Relaxed structures from a DFT study of N on Si's site at the single Shockley stacking fault (4,2) on (0001) in SiC (P63mc)

They can include metastable forms and reference structures, such as a clean host or a free molecule. Learned potentials proposed many of the starting structures, and made any amorphous part.

A guest at one site (C144NSi143, charge +1), relaxed in r2SCAN:
288
Lattice="9.2357 -5.3322 0 0 10.6644 0 -1.5393 -0.8887 30.214" pbc="T T T"
Si 4.618 -2.666 0
Si 7.696 -2.666 -0.001
Si 0 0 0
Si 3.079 0 0
Si 6.157 0 0
Si 1.539 2.666 0
Si 4.618 2.666 0
Si 7.696 2.666 -0.001
Si 0 5.332 0
Si 3.079 5.332 0
Si 6.157 5.332 -0.001
Si 1.539 7.998 -0.001
C 4.618 -2.666 1.896
C 7.696 -2.666 1.896
C 0 0 1.895
C 3.079 0 1.896
C 6.157 0 1.896
C 1.539 2.666 1.896
C 4.618 2.666 1.896
C 7.697 2.666 1.896
C 0 5.332 1.896
C 3.079 5.332 1.896
C 6.157 5.332 1.896
C 1.539 7.998 1.896
Si 6.157 -3.555 2.519
Si 1.539 -0.889 2.519
Si 4.618 -0.889 2.52
Si 7.696 -0.889 2.52
Si 0 1.777 2.519
Si 3.079 1.777 2.519
Si 6.157 1.777 2.52
Si 1.54 4.443 2.52
Si 4.618 4.444 2.52
Si 7.697 4.443 2.519
Si 0 7.109 2.519
Si 3.078 7.109 2.52
C 6.157 -3.555 4.412
C 1.539 -0.889 4.412
C 4.618 -0.888 4.413
C 7.696 -0.889 4.413
C 0 1.777 4.412
C 3.079 1.777 4.412
C 6.158 1.777 4.413
C 1.54 4.443 4.413
C 4.618 4.444 4.413
C 7.697 4.443 4.412
C 0 7.109 4.412
C 3.078 7.109 4.413
Si 7.696 -4.444 5.035
Si 3.078 -1.777 5.036
Si 6.156 -1.778 5.037
Si 1.54 0.889 5.035
Si 4.618 0.889 5.037
Si 7.697 0.888 5.037
Si 0 3.554 5.036
Si 3.079 3.554 5.037
Si 6.158 3.555 5.036
Si 1.539 6.22 5.037
Si 4.618 6.222 5.037
Si 0 8.887 5.035
C 7.696 -4.443 6.93
C 3.077 -1.777 6.93
C 6.155 -1.778 6.932
C 1.54 0.889 6.93
C 4.618 0.89 6.932
C 7.697 0.887 6.932
C 0 3.553 6.93
C 3.08 3.554 6.932
C 6.158 3.555 6.93
C 1.538 6.22 6.932
C 4.617 6.222 6.932
C 0 8.886 6.93
Si 4.614 -2.664 7.56
Si 7.696 -2.666 7.556
Si 0 0 7.553
Si 3.079 0 7.556
Si 6.157 0 7.557
Si 1.54 2.666 7.556
Si 4.621 2.668 7.56
Si 7.696 2.665 7.556
Si 0 5.328 7.56
Si 3.079 5.332 7.557
Si 6.156 5.332 7.556
Si 1.539 7.998 7.556
C 4.609 -2.661 9.466
C 7.694 -2.666 9.458
C 0 0 9.454
C 3.08 0.002 9.458
C 6.157 0 9.456
C 1.542 2.666 9.458
C 4.626 2.671 9.466
C 7.698 2.664 9.458
C 0 5.323 9.466
C 3.078 5.332 9.456
C 6.156 5.334 9.458
C 1.538 7.996 9.458
Si 7.695 -4.443 10.068
Si 3.067 -1.771 10.085
Si 6.153 -1.776 10.076
Si 1.54 0.889 10.068
Si 4.621 0.891 10.076
Si 7.697 0.884 10.076
Si 0 3.541 10.085
Si 3.082 3.557 10.076
Si 6.169 3.561 10.085
Si 1.539 6.216 10.076
Si 4.614 6.223 10.076
Si 0 8.886 10.068
C 7.693 -4.442 11.963
C 3.054 -1.764 12.001
C 6.149 -1.775 11.971
C 1.543 0.891 11.963
C 4.623 0.895 11.971
C 7.699 0.88 11.971
C 0 3.527 12.001
C 3.087 3.557 11.971
C 6.181 3.569 12.001
C 1.537 6.213 11.971
C 4.612 6.227 11.971
C 0 8.883 11.963
Si 6.15 -3.551 12.588
Si 1.498 -0.865 12.6
Si 4.609 -0.881 12.594
Si 7.694 -0.9 12.594
Si 0 1.73 12.6
Si 3.085 1.781 12.588
Si 6.168 1.781 12.594
Si 1.541 4.432 12.594
Si 4.626 4.451 12.594
Si 7.738 4.467 12.6
Si 0 7.101 12.588
Si 3.067 7.113 12.594
C 6.144 -3.547 14.479
C 4.582 -0.878 14.482
C 7.705 -0.925 14.482
C 1.377 -0.796 14.545
C 0 1.591 14.545
C 3.091 1.785 14.479
C 6.183 1.803 14.482
C 1.53 4.408 14.482
C 4.653 4.454 14.482
C 7.858 4.537 14.545
C 0 7.095 14.479
C 3.052 7.135 14.482
Si 4.602 -2.657 15.11
Si 7.686 -2.71 15.124
N 0 0 15.11
Si 3.045 0.031 15.124
Si 6.157 0 15.113
Si 1.549 2.622 15.124
Si 4.633 2.675 15.11
Si 7.739 2.679 15.125
Si 0 5.314 15.11
Si 3.078 5.332 15.113
Si 6.19 5.363 15.124
Si 1.496 8.011 15.125
C 0 0 16.79
C 4.614 -2.664 16.99
C 7.692 -2.663 16.991
C 3.083 0.002 16.991
C 6.157 0 16.991
C 1.543 2.669 16.991
C 4.621 2.668 16.99
C 7.696 2.661 16.991
C 0 5.328 16.99
C 3.078 5.332 16.991
C 6.152 5.334 16.991
C 1.539 7.993 16.991
Si 7.692 -4.441 17.577
Si 3.079 -1.778 17.625
Si 6.151 -1.776 17.628
Si 1.543 0.891 17.577
Si 4.622 0.893 17.628
Si 7.697 0.882 17.628
Si 0 3.555 17.625
Si 3.084 3.557 17.628
Si 6.156 3.554 17.625
Si 1.538 6.215 17.628
Si 4.613 6.225 17.628
Si 0 8.882 17.577
C 7.712 -4.453 19.475
C 3.08 -1.779 19.508
C 6.158 -1.779 19.512
C 1.523 0.879 19.475
C 4.616 0.888 19.512
C 7.697 0.89 19.512
C 0 3.557 19.508
C 3.077 3.553 19.512
C 6.155 3.553 19.508
C 1.538 6.222 19.512
C 4.619 6.221 19.512
C 0 8.906 19.475
Si 4.619 -2.667 20.143
Si 7.7 -2.669 20.13
Si 0 0 20.133
Si 3.074 -0.002 20.13
Si 6.157 0 20.144
Si 1.535 2.663 20.13
Si 4.617 2.665 20.143
Si 7.697 2.671 20.13
Si 0 5.333 20.143
Si 3.078 5.332 20.144
Si 6.161 5.33 20.13
Si 1.538 8.003 20.13
C 4.616 -2.666 22.022
C 7.696 -2.671 22.014
C 0 0 22.014
C 3.074 0.002 22.013
C 6.157 0 22.022
C 1.539 2.661 22.013
C 4.619 2.667 22.022
C 7.7 2.668 22.014
C 0 5.33 22.022
C 3.078 5.332 22.022
C 6.161 5.334 22.014
C 1.535 8.001 22.014
Si 6.157 -3.555 22.657
Si 1.538 -0.888 22.655
Si 4.615 -0.887 22.656
Si 7.696 -0.892 22.656
Si 0 1.776 22.655
Si 3.078 1.777 22.657
Si 6.159 1.778 22.656
Si 1.539 4.441 22.656
Si 4.62 4.445 22.656
Si 7.698 4.444 22.655
Si 0 7.109 22.657
Si 3.076 7.11 22.656
C 6.157 -3.555 24.547
C 1.539 -0.889 24.546
C 4.616 -0.888 24.546
C 7.696 -0.891 24.546
C 0 1.777 24.546
C 3.079 1.777 24.547
C 6.159 1.778 24.546
C 1.539 4.441 24.546
C 4.619 4.444 24.546
C 7.697 4.443 24.546
C 0 7.109 24.547
C 3.077 7.11 24.546
Si 4.617 -2.666 25.176
Si 7.696 -2.667 25.177
Si 0 0 25.177
Si 3.078 0 25.177
Si 6.157 0 25.176
Si 1.539 2.665 25.177
Si 4.619 2.666 25.176
Si 7.697 2.666 25.177
Si 0 5.331 25.176
Si 3.078 5.332 25.176
Si 6.158 5.332 25.177
Si 1.539 7.998 25.177
C 4.618 -2.666 27.063
C 7.697 -2.667 27.063
C 0 0 27.063
C 3.078 0 27.063
C 6.157 0 27.063
C 1.539 2.666 27.063
C 4.618 2.666 27.063
C 7.697 2.666 27.063
C 0 5.332 27.063
C 3.079 5.332 27.063
C 6.157 5.332 27.063
C 1.539 7.998 27.063
Si 7.696 -4.444 27.693
Si 3.079 -1.778 27.693
Si 6.157 -1.778 27.693
Si 1.539 0.888 27.693
Si 4.618 0.888 27.693
Si 7.696 0.888 27.693
Si 0 3.554 27.693
Si 3.079 3.555 27.693
Si 6.157 3.555 27.693
Si 1.539 6.221 27.693
Si 4.618 6.221 27.693
Si 0 8.887 27.693
C 7.697 -4.444 29.581
C 3.079 -1.778 29.581
C 6.157 -1.778 29.581
C 1.539 0.888 29.581
C 4.618 0.888 29.581
C 7.696 0.888 29.581
C 0 3.555 29.581
C 3.079 3.555 29.581
C 6.157 3.555 29.581
C 1.539 6.221 29.581
C 4.618 6.221 29.581
C 0 8.887 29.581

A guest at one site (C144NSi143, charge +1), relaxed in r2SCAN:
288
Lattice="9.2357 -5.3322 0 0 10.6644 0 -1.5393 -0.8887 30.214" pbc="T T T"
Si 4.618 -2.667 -0.002
Si 7.697 -2.667 -0.002
Si 0 -0.001 -0.002
Si 3.079 -0.001 -0.002
Si 6.158 -0.001 -0.002
Si 1.54 2.665 -0.002
Si 4.618 2.665 -0.002
Si 7.697 2.665 -0.002
Si 0.001 5.331 -0.002
Si 3.079 5.332 -0.002
Si 6.157 5.331 -0.002
Si 1.54 7.998 -0.002
C 4.618 -2.667 1.892
C 7.697 -2.667 1.892
C 0 -0.001 1.892
C 3.079 -0.001 1.892
C 6.158 -0.001 1.892
C 1.54 2.665 1.892
C 4.618 2.665 1.892
C 7.697 2.665 1.892
C 0.001 5.332 1.892
C 3.079 5.332 1.892
C 6.158 5.332 1.892
C 1.54 7.998 1.892
Si 6.158 -3.555 2.518
Si 1.54 -0.889 2.518
Si 4.618 -0.889 2.518
Si 7.697 -0.889 2.518
Si 0.001 1.777 2.518
Si 3.079 1.777 2.518
Si 6.158 1.777 2.518
Si 1.54 4.443 2.518
Si 4.618 4.443 2.518
Si 7.697 4.443 2.518
Si 0.001 7.109 2.518
Si 3.079 7.109 2.518
C 6.158 -3.555 4.409
C 1.54 -0.889 4.409
C 4.618 -0.889 4.409
C 7.697 -0.889 4.409
C 0.001 1.777 4.409
C 3.079 1.777 4.409
C 6.158 1.777 4.409
C 1.54 4.443 4.409
C 4.618 4.443 4.409
C 7.697 4.443 4.409
C 0.001 7.109 4.409
C 3.079 7.109 4.409
Si 7.697 -4.444 5.034
Si 3.079 -1.778 5.034
Si 6.158 -1.778 5.034
Si 1.54 0.888 5.034
Si 4.618 0.888 5.034
Si 7.697 0.888 5.034
Si 0 3.554 5.034
Si 3.079 3.554 5.034
Si 6.158 3.554 5.034
Si 1.54 6.22 5.034
Si 4.618 6.22 5.034
Si 0.001 8.886 5.034
C 7.697 -4.444 6.927
C 3.079 -1.778 6.927
C 6.158 -1.778 6.927
C 1.54 0.888 6.927
C 4.618 0.889 6.927
C 7.697 0.888 6.927
C 0 3.554 6.927
C 3.08 3.554 6.927
C 6.158 3.554 6.927
C 1.54 6.22 6.927
C 4.618 6.22 6.927
C 0.001 8.886 6.927
Si 4.618 -2.667 7.555
Si 7.696 -2.666 7.556
Si 0 -0.001 7.555
Si 3.079 -0.001 7.555
Si 6.158 -0.001 7.555
Si 1.54 2.666 7.555
Si 4.619 2.666 7.556
Si 7.697 2.666 7.555
Si 0.001 5.332 7.555
Si 3.079 5.332 7.555
Si 6.158 5.332 7.555
Si 1.54 7.997 7.556
C 4.618 -2.667 9.454
C 7.695 -2.665 9.458
C 0 -0.001 9.455
C 3.08 -0.001 9.455
C 6.158 0 9.454
C 1.54 2.666 9.455
C 4.621 2.667 9.458
C 7.697 2.666 9.454
C 0 5.331 9.454
C 3.079 5.331 9.454
C 6.158 5.332 9.454
C 1.54 7.995 9.458
Si 7.696 -4.444 10.074
Si 3.08 -1.779 10.074
Si 6.154 -1.776 10.077
Si 1.54 0.888 10.071
Si 4.619 0.888 10.074
Si 7.697 0.888 10.073
Si 0 3.555 10.074
Si 3.08 3.555 10.074
Si 6.161 3.556 10.077
Si 1.54 6.216 10.077
Si 4.618 6.22 10.073
Si 0 8.886 10.074
C 7.696 -4.442 11.971
C 3.078 -1.78 11.971
C 6.15 -1.773 11.978
C 1.54 0.888 11.967
C 4.62 0.89 11.971
C 7.697 0.888 11.968
C -0.002 3.554 11.971
C 3.082 3.554 11.971
C 6.166 3.559 11.978
C 1.54 6.211 11.978
C 4.618 6.22 11.968
C 0.002 8.884 11.971
Si 6.154 -3.553 12.591
Si 1.54 -0.891 12.582
Si 4.607 -0.883 12.6
Si 7.693 -0.887 12.591
Si -0.001 1.778 12.582
Si 3.081 1.778 12.582
Si 6.162 1.779 12.591
Si 1.54 4.43 12.6
Si 4.623 4.445 12.591
Si 7.708 4.449 12.6
Si 0.001 7.104 12.591
Si 3.079 7.104 12.591
C 6.151 -3.549 14.486
C 1.54 -0.894 14.478
C 4.595 -0.876 14.516
C 7.689 -0.887 14.486
C -0.003 1.779 14.478
C 3.083 1.779 14.478
C 6.164 1.783 14.486
C 1.54 4.415 14.516
C 4.627 4.445 14.486
C 7.721 4.457 14.516
C 0.003 7.1 14.486
C 3.077 7.1 14.486
Si 4.607 -2.663 15.109
Si 7.689 -2.662 15.101
Si 0.041 0.023 15.113
Si 3.039 0.023 15.114
Si 6.149 0.007 15.109
Si 1.54 2.619 15.113
Si 4.626 2.67 15.101
Si 7.709 2.669 15.109
Si -0.002 5.32 15.109
Si 3.082 5.32 15.109
Si 6.167 5.34 15.109
Si 1.54 7.989 15.101
C 7.682 -2.658 16.992
C 4.59 -2.64 16.997
C 6.121 0.011 16.997
C 4.634 2.674 16.992
C 7.726 2.692 16.997
C 0.009 5.294 16.997
C 3.071 5.294 16.997
C 6.195 5.343 16.997
C 1.54 7.98 16.992
C 0.166 0.095 17.056
C 2.914 0.095 17.056
C 1.54 2.475 17.056
Si 7.731 -4.408 17.644
Si 3.031 -1.767 17.644
Si 6.141 -1.768 17.631
N 1.54 0.888 17.611
Si 4.584 0.924 17.644
Si 7.697 0.888 17.633
Si -0.013 3.507 17.644
Si 3.093 3.507 17.644
Si 6.175 3.564 17.631
Si 1.54 6.2 17.631
Si 4.618 6.22 17.633
Si 0.049 8.898 17.644
C 1.54 0.888 19.325
C 7.692 -4.436 19.518
C 3.075 -1.786 19.518
C 6.154 -1.776 19.518
C 4.623 0.896 19.518
C 7.697 0.888 19.516
C -0.009 3.554 19.518
C 3.089 3.554 19.518
C 6.161 3.556 19.518
C 1.54 6.216 19.518
C 4.618 6.22 19.516
C 0.005 8.878 19.518
Si 4.619 -2.67 20.146
Si -0.006 -0.005 20.091
Si 3.086 -0.005 20.091
Si 6.16 0 20.146
Si 1.54 2.673 20.091
Si 7.696 2.662 20.146
Si -0.002 5.333 20.146
Si 3.081 5.333 20.146
Si 6.155 5.332 20.146
Si 7.69 -2.663 20.155
Si 4.625 2.669 20.155
Si 1.54 7.99 20.155
C 4.615 -2.667 22.023
C 7.694 -2.665 22.028
C 0.018 0.009 21.985
C 3.062 0.009 21.984
C 6.156 0.002 22.023
C 1.54 2.646 21.984
C 4.621 2.667 22.028
C 7.7 2.665 22.023
C -0.001 5.329 22.023
C 3.081 5.329 22.023
C 6.159 5.334 22.023
C 1.54 7.994 22.028
Si 1.54 -0.889 22.648
Si 4.612 -0.886 22.646
Si 0.001 1.776 22.648
Si 3.078 1.776 22.648
Si 1.54 4.435 22.646
Si 7.703 4.446 22.646
Si 6.156 -3.554 22.664
Si 7.695 -0.889 22.664
Si 6.16 1.778 22.664
Si 4.621 4.443 22.664
Si 0.001 7.106 22.664
Si 3.079 7.106 22.664
C 6.156 -3.554 24.549
C 1.54 -0.888 24.538
C 4.612 -0.886 24.537
C 7.695 -0.889 24.549
C 0.002 1.776 24.538
C 3.078 1.776 24.538
C 6.159 1.778 24.549
C 1.54 4.436 24.537
C 4.62 4.443 24.549
C 7.703 4.446 24.537
C 0.001 7.107 24.549
C 3.078 7.107 24.549
Si 4.616 -2.665 25.176
Si 7.697 -2.667 25.177
Si 0.003 0.001 25.174
Si 3.077 0.001 25.174
Si 6.155 0 25.176
Si 1.54 2.663 25.174
Si 4.618 2.665 25.177
Si 7.699 2.667 25.176
Si 0.001 5.329 25.176
Si 3.079 5.329 25.176
Si 6.16 5.332 25.176
Si 1.54 7.998 25.177
C 4.618 -2.665 27.06
C 7.698 -2.668 27.061
C 0.001 0 27.059
C 3.078 0 27.059
C 6.156 -0.001 27.06
C 1.54 2.665 27.059
C 4.617 2.665 27.061
C 7.697 2.667 27.06
C 0.002 5.33 27.06
C 3.078 5.33 27.06
C 6.159 5.331 27.06
C 1.54 7.999 27.061
Si 7.698 -4.445 27.692
Si 3.079 -1.777 27.692
Si 6.158 -1.778 27.692
Si 1.54 0.888 27.692
Si 4.618 0.888 27.692
Si 7.697 0.888 27.69
Si 0.001 3.554 27.692
Si 3.079 3.554 27.692
Si 6.157 3.554 27.692
Si 1.54 6.221 27.692
Si 4.618 6.22 27.69
Si 0.001 8.887 27.692
C 7.697 -4.444 29.578
C 3.079 -1.778 29.578
C 6.158 -1.778 29.578
C 1.54 0.888 29.578
C 4.618 0.888 29.578
C 7.697 0.888 29.577
C 0.001 3.554 29.578
C 3.079 3.554 29.578
C 6.157 3.554 29.578
C 1.54 6.22 29.578
C 4.618 6.22 29.577
C 0.001 8.887 29.578

A guest at one site (C144NSi143, charge +1), relaxed in r2SCAN:
288
Lattice="9.2357 -5.3322 0 0 10.6644 0 -1.5393 -0.8887 30.214" pbc="T T T"
Si 4.618 -2.667 0.001
Si 7.696 -2.666 0.001
Si 0 0 0.001
Si 3.079 -0.001 0
Si 6.157 0 0.001
Si 1.539 2.666 0
Si 4.618 2.666 0
Si 7.697 2.666 0.001
Si 0 5.332 0.001
Si 3.079 5.332 0.001
Si 6.157 5.332 0.001
Si 1.539 7.998 0.001
C 4.618 -2.667 1.9
C 7.696 -2.666 1.9
C 0 0 1.899
C 3.079 -0.001 1.898
C 6.157 0 1.899
C 1.539 2.666 1.898
C 4.618 2.666 1.898
C 7.697 2.666 1.9
C 0 5.332 1.9
C 3.079 5.332 1.899
C 6.158 5.332 1.9
C 1.539 7.997 1.9
Si 6.157 -3.555 2.524
Si 1.539 -0.889 2.52
Si 4.618 -0.889 2.52
Si 7.696 -0.889 2.521
Si 0 1.777 2.52
Si 3.079 1.777 2.518
Si 6.157 1.777 2.52
Si 1.539 4.443 2.52
Si 4.618 4.443 2.52
Si 7.697 4.444 2.521
Si 0 7.109 2.524
Si 3.079 7.108 2.521
C 6.157 -3.555 4.422
C 1.54 -0.889 4.414
C 4.617 -0.889 4.414
C 7.695 -0.888 4.416
C 0 1.777 4.414
C 3.079 1.777 4.412
C 6.157 1.777 4.414
C 1.539 4.443 4.414
C 4.618 4.443 4.414
C 7.698 4.444 4.417
C 0 7.109 4.422
C 3.079 7.108 4.417
Si 7.699 -4.444 5.04
Si 3.079 -1.779 5.036
Si 6.156 -1.776 5.04
Si 1.539 0.888 5.033
Si 4.618 0.888 5.033
Si 7.694 0.888 5.04
Si -0.001 3.555 5.036
Si 3.079 3.554 5.033
Si 6.158 3.555 5.036
Si 1.541 6.219 5.04
Si 4.616 6.219 5.04
Si 0.001 8.889 5.04
C 7.701 -4.443 6.94
C 3.078 -1.78 6.931
C 6.154 -1.773 6.94
C 1.542 0.89 6.928
C 4.615 0.89 6.928
C 7.691 0.889 6.94
C -0.002 3.555 6.931
C 3.078 3.552 6.928
C 6.159 3.555 6.931
C 1.541 6.216 6.94
C 4.616 6.216 6.94
C 0.003 8.891 6.94
Si 3.078 -0.001 7.549
Si 1.538 2.666 7.549
Si 4.619 2.666 7.549
Si 4.616 -2.67 7.559
Si 7.694 -2.663 7.559
Si 0.011 0.006 7.567
Si 6.146 0.006 7.567
Si 7.698 2.669 7.559
Si -0.004 5.332 7.559
Si 3.078 5.319 7.567
Si 6.161 5.332 7.559
Si 1.541 7.995 7.559
C 3.078 -0.005 9.449
C 1.535 2.668 9.449
C 4.621 2.668 9.449
C 4.614 -2.675 9.459
C 7.691 -2.659 9.459
C 0.025 0.014 9.488
C 6.132 0.014 9.488
C 7.702 2.673 9.459
C -0.009 5.333 9.459
C 3.078 5.303 9.488
C 6.166 5.333 9.459
C 1.543 7.99 9.459
Si 7.705 -4.436 10.078
Si 3.078 -1.786 10.073
Si 6.145 -1.774 10.078
Si 1.581 0.912 10.084
Si 4.576 0.912 10.084
Si 7.687 0.896 10.078
Si 3.078 3.507 10.084
Si -0.007 3.559 10.073
Si 6.164 3.559 10.073
Si 1.537 6.209 10.078
Si 4.62 6.209 10.078
Si 0.011 8.891 10.078
C 7.731 -4.433 11.966
C 3.078 -1.792 11.964
C 6.13 -1.752 11.966
C 7.661 0.899 11.966
C 1.701 0.982 12.029
C 4.456 0.982 12.028
C 3.078 3.368 12.028
C -0.013 3.562 11.964
C 6.17 3.562 11.964
C 1.548 6.185 11.966
C 4.609 6.185 11.966
C 0.027 8.912 11.966
Si 6.157 -3.555 12.597
Si 1.582 -0.876 12.61
Si 4.575 -0.876 12.61
Si 7.68 -0.88 12.595
Si 0.033 1.808 12.609
N 3.078 1.777 12.592
Si 6.124 1.808 12.61
Si 1.529 4.4 12.609
Si 4.627 4.4 12.609
Si 7.712 4.452 12.595
Si 0 7.109 12.597
Si 3.078 7.091 12.595
C 3.078 1.777 14.273
C 6.157 -3.555 14.475
C 1.538 -0.893 14.477
C 4.619 -0.893 14.477
C 7.693 -0.887 14.476
C -0.005 1.779 14.477
C 6.161 1.779 14.477
C 1.536 4.446 14.477
C 4.621 4.446 14.477
C 7.699 4.445 14.476
C 0 7.109 14.475
C 3.078 7.106 14.476
Si 4.617 -2.672 15.108
Si 7.691 -2.663 15.108
Si -0.001 -0.001 15.108
Si 3.078 -0.006 15.056
Si 6.157 -0.001 15.108
Si 1.534 2.669 15.056
Si 4.623 2.669 15.056
Si 7.701 2.669 15.108
Si -0.005 5.335 15.108
Si 3.078 5.333 15.108
Si 6.162 5.335 15.108
Si 1.539 7.992 15.108
C 3.078 0.021 16.948
C 1.557 2.655 16.948
C 4.599 2.655 16.948
C 4.618 -2.665 16.985
C 7.697 -2.668 16.985
C 0 0 16.985
C 6.157 0 16.985
C 7.695 2.664 16.985
C 0.001 5.332 16.985
C 3.078 5.332 16.985
C 6.155 5.332 16.985
C 1.538 8 16.985
Si 7.696 -4.445 17.624
Si 3.078 -1.77 17.607
Si 6.158 -1.777 17.624
Si 1.54 0.889 17.611
Si 4.617 0.889 17.611
Si 7.696 0.887 17.624
Si 0.006 3.551 17.607
Si 3.078 3.553 17.611
Si 6.151 3.551 17.607
Si 1.54 6.222 17.624
Si 4.617 6.222 17.624
Si -0.002 8.887 17.624
C 7.696 -4.445 19.509
C 3.078 -1.77 19.499
C 6.159 -1.777 19.509
C 1.54 0.889 19.5
C 4.616 0.889 19.5
C 7.697 0.887 19.509
C 0.006 3.551 19.499
C 3.078 3.553 19.5
C 6.151 3.551 19.499
C 1.54 6.222 19.509
C 4.617 6.222 19.509
C -0.002 8.887 19.509
Si 4.617 -2.664 20.136
Si 7.699 -2.667 20.136
Si 0 0 20.138
Si 3.078 0.002 20.136
Si 6.156 0 20.138
Si 1.541 2.665 20.136
Si 4.615 2.665 20.136
Si 7.694 2.665 20.136
Si 0.002 5.33 20.136
Si 3.078 5.331 20.138
Si 6.155 5.33 20.136
Si 1.54 8.001 20.136
C 4.617 -2.666 22.02
C 7.698 -2.666 22.02
C 0.001 0 22.021
C 3.078 0 22.02
C 6.156 0 22.021
C 1.54 2.665 22.02
C 4.617 2.665 22.02
C 7.695 2.666 22.02
C 0 5.331 22.02
C 3.078 5.331 22.021
C 6.157 5.331 22.02
C 1.54 7.999 22.02
Si 6.157 -3.555 22.656
Si 1.54 -0.889 22.658
Si 4.617 -0.889 22.658
Si 7.696 -0.889 22.657
Si 0.001 1.777 22.658
Si 3.078 1.777 22.658
Si 6.156 1.777 22.658
Si 1.539 4.443 22.658
Si 4.618 4.443 22.658
Si 7.697 4.443 22.657
Si 0 7.109 22.656
Si 3.078 7.109 22.657
C 6.157 -3.555 24.548
C 1.539 -0.889 24.55
C 4.618 -0.889 24.55
C 7.696 -0.889 24.549
C 0 1.777 24.55
C 3.078 1.777 24.55
C 6.157 1.777 24.55
C 1.539 4.443 24.55
C 4.618 4.443 24.55
C 7.697 4.443 24.549
C 0 7.109 24.548
C 3.079 7.109 24.549
Si 4.618 -2.667 25.177
Si 7.696 -2.666 25.177
Si 0 0 25.178
Si 3.079 0 25.178
Si 6.157 0 25.178
Si 1.539 2.666 25.178
Si 4.618 2.666 25.178
Si 7.696 2.666 25.177
Si 0 5.332 25.177
Si 3.078 5.332 25.178
Si 6.157 5.332 25.177
Si 1.539 7.998 25.177
C 4.618 -2.667 27.066
C 7.696 -2.666 27.066
C 0 0 27.066
C 3.079 0 27.067
C 6.157 0 27.066
C 1.539 2.666 27.067
C 4.618 2.666 27.066
C 7.696 2.666 27.066
C 0 5.332 27.066
C 3.079 5.332 27.066
C 6.157 5.332 27.066
C 1.539 7.998 27.066
Si 7.696 -4.444 27.694
Si 3.079 -1.778 27.694
Si 6.157 -1.778 27.694
Si 1.539 0.888 27.694
Si 4.618 0.888 27.694
Si 7.696 0.888 27.694
Si 0 3.555 27.694
Si 3.079 3.555 27.694
Si 6.157 3.554 27.694
Si 1.539 6.221 27.694
Si 4.618 6.221 27.694
Si 0 8.887 27.694
C 7.696 -4.444 29.584
C 3.079 -1.778 29.584
C 6.157 -1.778 29.585
C 1.539 0.888 29.584
C 4.618 0.888 29.585
C 7.696 0.888 29.585
C 0 3.555 29.584
C 3.079 3.555 29.585
C 6.157 3.554 29.585
C 1.539 6.221 29.585
C 4.618 6.221 29.585
C 0 8.886 29.584
